Relaxed structures: Cmc21 Al4CO4(110) on R-3m GaGeTe(0001)

2 cells of Al4CO4(110) on 7 of GaGeTe(0001), with [1-12] along [41-50]; the film is strained by +4.6% and +2.4% in the plane and −2.9% along its normal. The learned potential PET-MAD placed the film on the substrate, for up to three pairs of terminations. DFT then relaxed up to 6 Å on each side of the interface, with the rest of the substrate held and the rest of the film rigid, and the same atoms of each slab alone.

The interface (64 Al, 16 C, 28 Ga, 28 Ge, 64 O and 28 Te atoms), relaxed in r2SCAN+rVV10:
228
Lattice="-2.0269 10.5322 0 -8.1077 -7.0215 0 0 0 56" pbc="T T F"
Te -6.073 -3.508 7.505
Te -8.1 0.002 7.505
Te -4.046 0.002 7.505
Te -10.127 3.513 7.505
Te -6.073 3.513 7.505
Te -2.019 3.513 7.505
Te -4.046 7.024 7.505
Ga -8.101 -2.338 8.761
Ga -4.047 -2.338 8.761
Ga -6.074 1.173 8.761
Ga -2.021 1.173 8.761
Ga -8.101 4.684 8.761
Ga -4.047 4.684 8.761
Ga -2.021 8.194 8.761
Ge -8.107 -2.341 11.184
Ge -4.053 -2.341 11.184
Ge -6.08 1.17 11.184
Ge -2.026 1.17 11.184
Ge -8.107 4.681 11.184
Ge -4.053 4.681 11.184
Ge -2.026 8.192 11.184
Ge -8.108 -4.681 11.997
Ge -6.081 -1.17 11.997
Ge -2.027 -1.17 11.997
Ge -8.108 2.341 11.997
Ge -4.054 2.341 11.997
Ge -6.081 5.851 11.997
Ge -2.027 5.851 11.997
Ga -8.108 -4.681 14.421
Ga -6.081 -1.17 14.421
Ga -2.027 -1.17 14.421
Ga -8.108 2.341 14.421
Ga -4.054 2.341 14.421
Ga -6.081 5.851 14.421
Ga -2.027 5.851 14.421
Te -6.081 -3.511 15.681
Te -8.108 0 15.681
Te -4.054 0 15.681
Te 0 0 15.681
Te -6.081 3.511 15.681
Te -2.027 3.511 15.681
Te -4.054 7.021 15.681
Te -8.108 -4.681 19.247
Te -6.081 -1.17 19.247
Te -2.027 -1.17 19.247
Te -8.108 2.341 19.247
Te -4.054 2.341 19.247
Te -6.081 5.851 19.247
Te -2.027 5.851 19.247
Ga -6.081 -3.511 20.507
Ga -8.108 0 20.507
Ga -4.054 0 20.507
Ga 0 0 20.507
Ga -6.081 3.511 20.507
Ga -2.027 3.511 20.507
Ga -4.054 7.021 20.507
Ge -6.081 -3.511 22.931
Ge -8.108 0 22.931
Ge -4.054 0 22.931
Ge 0 0 22.931
Ge -6.081 3.511 22.931
Ge -2.027 3.511 22.931
Ge -4.054 7.021 22.931
Ge -8.102 -2.351 23.712
Ge -4.046 -2.346 23.725
Ge -6.082 1.162 23.741
Ge -2.024 1.166 23.734
Ge -8.101 4.681 23.74
Ge -4.051 4.684 23.733
Ge -2.028 8.2 23.701
Ga -8.102 -2.419 26.128
Ga -2.008 8.289 26.108
Ga -3.99 -2.41 26.15
Ga -2.005 1.134 26.167
Ga -6.113 1.168 26.177
Ga -8.097 4.67 26.172
Ga -4.078 4.695 26.163
Te -6.06 -1.253 27.342
Te -1.979 5.924 27.268
Te -8.101 -4.714 27.449
Te -8.121 2.347 27.444
Te -4.062 2.348 27.369
Te -2.022 -1.188 27.451
Te -6.071 5.832 27.48
O -6.13 0.822 29.574
O -2.031 3.943 29.593
Al -1.626 5.534 30.148
Al -6.33 -0.677 30.338
Al -5.658 2.297 30.283
Al -2.236 2.566 30.598
O -6.975 3.314 30.642
O -2.92 6.55 30.622
O -1.922 0.536 31.033
C -8.011 -1.253 31.085
O -4.677 -0.946 31.142
O -5.884 -3.416 31.26
C -4.031 2.294 31.26
O -0.549 2.609 31.32
Al -7.53 -3.058 31.731
Al -4.452 -2.64 31.716
Al -3.609 0.456 31.711
Al -0.368 0.915 31.741
Al -7.396 3.359 32.314
Al -3.318 6.794 32.278
Al -8.296 0.04 32.512
Al -4.275 3.57 32.633
O -7.301 1.583 32.904
C -5.107 7.426 32.934
O -1.833 7.71 32.918
C -9.202 3.891 32.986
O -5.913 4.218 33.013
O -3.247 5.079 32.968
O -7.542 -3.389 33.515
O -3.47 0.081 33.472
Al -9.75 2.222 33.897
Al -5.701 5.789 33.899
Al -6.965 -5.026 34.06
Al -2.896 -1.552 34.065
O -7.686 -0.593 34.101
O -3.651 2.929 34.2
Al -7.067 1.014 34.648
O -7.322 5.892 34.599
O -3.259 9.363 34.609
Al -3.021 4.54 34.699
Al -7.826 -2.194 34.845
Al -3.769 1.296 34.844
O -8.595 1.832 35.248
O -4.547 5.392 35.256
O -7.499 -4.799 35.817
O -6.257 -2.272 35.83
O -3.445 -1.288 35.817
C -5.482 0.959 35.764
O -2.203 1.239 35.83
C -1.429 4.47 35.764
Al -5.84 -4.02 36.187
Al -1.786 -0.509 36.187
Al -5.156 -0.903 36.361
Al -1.102 2.608 36.361
Al -8.9 2.007 37.007
Al -4.847 5.517 37.007
Al -5.713 2.233 37.18
Al -1.659 5.744 37.18
O -8.757 0.259 37.548
O -7.383 2.897 37.536
O -4.703 3.769 37.548
O -3.329 6.408 37.536
C -6.644 6.102 37.602
C -2.59 9.613 37.602
O -5.046 -1.228 38.124
O -0.993 2.283 38.124
Al -7.23 4.457 38.515
Al -3.176 7.967 38.515
Al -4.447 -2.868 38.691
Al -0.393 0.642 38.691
O -5.14 1.613 38.767
O -1.086 5.123 38.767
O -8.845 4.531 39.222
O -4.792 8.042 39.222
Al -8.58 -0.282 39.295
Al -4.527 3.228 39.295
Al -5.29 -0.005 39.465
Al -1.236 3.506 39.465
O -6.059 4.058 39.861
O -2.006 7.569 39.861
O -7.776 -3.588 40.447
O -4.965 -2.604 40.434
C -7.002 -0.357 40.381
O -3.722 -0.077 40.447
O -0.911 0.907 40.434
C -2.948 3.154 40.381
Al -7.359 -5.336 40.804
Al -3.306 -1.825 40.804
Al -6.675 -2.219 40.978
Al -2.622 1.292 40.978
Al -6.366 4.202 41.623
Al -2.312 7.712 41.623
Al -7.232 0.917 41.796
Al -3.179 4.428 41.796
O -8.902 1.581 42.153
O -6.222 2.453 42.165
C -8.163 4.786 42.219
O -4.848 5.092 42.153
O -2.168 5.964 42.165
C -4.109 8.297 42.219
O -6.566 -2.544 42.741
O -2.512 0.967 42.741
Al -8.74 3.142 43.142
Al -4.686 6.653 43.142
Al -5.966 -4.176 43.32
Al -1.912 -0.665 43.32
O -6.671 0.281 43.376
O -2.618 3.792 43.376
O -6.303 6.731 43.847
O -2.249 10.242 43.847
Al -6.054 1.881 43.924
Al -2 5.392 43.924
Al -6.797 -1.336 44.092
Al -2.744 2.175 44.092
O -7.57 2.735 44.481
O -3.517 6.246 44.481
C -8.515 -1.681 45.021
O -5.228 -1.384 45.023
C -4.461 1.829 45.021
O -1.174 2.127 45.023
O -6.473 -3.89 45.062
O -2.419 -0.379 45.062
Al -4.823 -3.101 45.419
Al -0.769 0.41 45.419
Al -8.206 -3.542 45.691
Al -4.153 -0.032 45.691
Al -8.776 -0.261 46.24
Al -4.722 3.25 46.24
Al -7.894 2.751 46.264
Al -3.84 6.261 46.264
O -7.825 1.065 46.704
O -3.771 4.576 46.704
C -9.678 3.427 46.836
O -6.375 3.711 46.76
C -5.624 6.938 46.836
O -2.321 7.221 46.76
O -8.118 -4.016 47.343
O -4.064 -0.506 47.343
Al -6.442 5.35 47.527
Al -2.388 8.861 47.527
Al -7.318 -5.448 47.771
Al -3.264 -1.937 47.771
O -7.817 5.264 48.505
O -3.763 8.774 48.505

The strained slab of Cmc21 Al4CO4(110) alone (64 Al, 16 C and 64 O atoms), relaxed in r2SCAN+rVV10:
144
Lattice="-2.0269 10.5322 0 -8.1077 -7.0215 0 0 0 33.6" pbc="T T F"
O -6.019 0.703 7.282
O -1.965 4.214 7.282
Al -5.619 2.19 8.018
Al -1.565 5.701 8.018
Al -6.293 -0.636 8.272
Al -2.239 2.874 8.272
O -6.921 3.183 8.447
O -2.867 6.694 8.447
C -7.977 -1.235 8.951
O -4.671 -0.944 9.026
C -3.923 2.276 8.951
O -0.617 2.566 9.026
O -5.891 -3.407 9.079
O -1.837 0.103 9.079
Al -7.547 -3.092 9.525
Al -3.493 0.418 9.525
Al -4.455 -2.645 9.563
Al -0.401 0.866 9.563
Al -7.368 3.332 10.104
Al -3.314 6.843 10.104
Al -8.293 0.047 10.379
Al -4.239 3.558 10.379
O -7.272 1.567 10.731
O -3.218 5.078 10.731
C -9.16 3.906 10.77
O -5.875 4.207 10.773
C -5.106 7.417 10.77
O -1.821 7.718 10.773
O -7.578 -3.417 11.305
O -3.524 0.094 11.305
Al -9.746 2.257 11.704
Al -5.692 5.768 11.704
Al -6.952 -5.04 11.866
Al -2.898 -1.529 11.866
O -7.684 -0.597 11.947
O -3.63 2.914 11.947
O -7.313 5.885 12.405
O -3.259 9.396 12.405
Al -7.064 1.018 12.479
Al -3.01 4.529 12.479
Al -7.827 -2.209 12.655
Al -3.773 1.301 12.655
O -8.592 1.852 13.055
O -4.538 5.362 13.055
O -7.497 -4.798 13.624
O -6.255 -2.271 13.636
O -3.444 -1.287 13.624
C -5.481 0.96 13.57
O -2.201 1.24 13.636
C -1.427 4.471 13.57
Al -5.838 -4.019 13.993
Al -1.784 -0.508 13.993
Al -5.154 -0.901 14.167
Al -1.1 2.609 14.167
Al -8.899 2.008 14.813
Al -4.845 5.519 14.813
Al -5.711 2.234 14.986
Al -1.657 5.745 14.986
O -7.381 2.899 15.343
O -3.327 6.409 15.343
O -8.755 0.26 15.354
O -4.701 3.771 15.354
C -6.642 6.104 15.409
C -2.588 9.614 15.409
O -5.045 -1.227 15.931
O -0.991 2.284 15.931
Al -7.228 4.458 16.322
Al -3.174 7.969 16.322
Al -4.445 -2.867 16.497
Al -0.391 0.644 16.497
O -5.138 1.614 16.573
O -1.084 5.125 16.573
O -8.844 4.532 17.029
O -4.79 8.043 17.029
Al -8.579 -0.281 17.102
Al -4.525 3.23 17.102
Al -5.289 -0.004 17.272
Al -1.235 3.507 17.272
O -6.058 4.06 17.668
O -2.004 7.57 17.668
O -4.963 -2.603 18.241
C -7 -0.355 18.187
O -0.909 0.908 18.241
C -2.946 3.155 18.187
O -7.774 -3.587 18.253
O -3.721 -0.076 18.253
Al -7.358 -5.335 18.61
Al -3.304 -1.824 18.61
Al -6.674 -2.217 18.784
Al -2.62 1.293 18.784
Al -6.364 4.203 19.43
Al -2.311 7.714 19.43
Al -7.231 0.918 19.603
Al -3.177 4.429 19.603
O -8.901 1.583 19.959
O -6.221 2.455 19.971
C -8.161 4.788 20.026
O -4.847 5.094 19.959
O -2.167 5.966 19.971
C -4.107 8.298 20.026
O -6.564 -2.543 20.547
O -2.51 0.968 20.547
Al -8.739 3.143 20.948
Al -4.685 6.654 20.948
Al -5.964 -4.175 21.126
Al -1.911 -0.664 21.126
O -6.67 0.282 21.183
O -2.616 3.793 21.183
Al -6.052 1.883 21.73
Al -1.998 5.393 21.73
O -6.301 6.733 21.653
O -2.247 10.243 21.653
Al -6.796 -1.335 21.898
Al -2.742 2.176 21.898
O -7.569 2.737 22.288
O -3.515 6.247 22.288
C -8.513 -1.68 22.827
O -5.226 -1.383 22.829
C -4.46 1.831 22.827
O -1.172 2.128 22.829
O -6.471 -3.889 22.868
O -2.418 -0.378 22.868
Al -4.821 -3.099 23.226
Al -0.767 0.411 23.226
Al -8.205 -3.541 23.498
Al -4.151 -0.031 23.498
Al -8.775 -0.26 24.046
Al -4.721 3.251 24.046
Al -7.892 2.752 24.071
Al -3.838 6.263 24.071
O -7.823 1.067 24.51
O -3.769 4.577 24.51
C -9.676 3.428 24.642
O -6.373 3.712 24.566
C -5.623 6.939 24.642
O -2.319 7.223 24.566
O -8.116 -4.015 25.15
O -4.062 -0.504 25.15
Al -6.44 5.351 25.334
Al -2.386 8.862 25.334
Al -7.316 -5.447 25.577
Al -3.262 -1.936 25.577
O -7.815 5.265 26.311
O -3.761 8.776 26.311
